Relaxed point defects in K2PaBiO6 (P4/mmm)

Each is one defect in a periodic cell, named by the atoms that it adds and removes. Nearby atoms may have rearranged, and its site needn't be the most stable one. Unless it was free, the lattice is the bulk crystal's, which may come from another functional.

One O vacancy (Bi5K10O29Pa5), relaxed in r2SCAN:
49
Lattice="0 4.2792 8.5155 8.5583 -4.2792 0 4.2792 8.5583 0" pbc="T T T"
O 4.279 -2.14 0
Pa 0 0 0
O 6.421 -0.015 0.01
O 2.14 4.279 0
Pa 4.282 4.31 0.004
Pa 8.556 4.265 0.012
O 10.699 4.266 0.009
O 8.553 2.109 0.14
O 4.28 6.441 0.297
O 4.281 0.068 2.138
O 8.566 -0.269 2.16
K 2.231 2.133 2.205
K 10.682 2.135 2.23
K 6.405 2.157 2.248
O 4.292 4.16 2.15
O 8.547 4.282 2.158
K 6.442 6.397 2.235
K 10.598 6.431 2.197
O 4.276 8.873 2.154
O 4.23 6.374 4.214
O 8.452 6.451 4.19
Bi 4.277 8.426 4.249
O 6.425 -0.124 4.259
Bi 4.279 0 4.258
Bi 8.561 0.132 4.267
O 4.386 2.108 4.326
O 8.607 2.185 4.302
O 2.149 4.159 4.258
Bi 4.292 4.214 4.254
O 6.419 4.279 4.258
Bi 8.546 4.344 4.261
O 10.688 4.399 4.258
O 6.413 8.682 4.257
K 2.24 2.128 6.318
K 6.396 2.161 6.281
K 2.155 6.423 6.286
K 6.433 6.401 6.267
K 10.606 6.425 6.311
O 8.561 -0.314 6.362
O 4.29 4.277 6.358
O 8.546 4.398 6.365
O 8.557 8.49 6.378
O 4.272 8.827 6.356
O 8.558 2.117 8.219
O 4.284 6.449 8.376
Pa 8.556 4.248 8.512
O 2.139 4.293 8.506
Pa 4.281 4.294 8.504
O 6.416 8.573 8.505
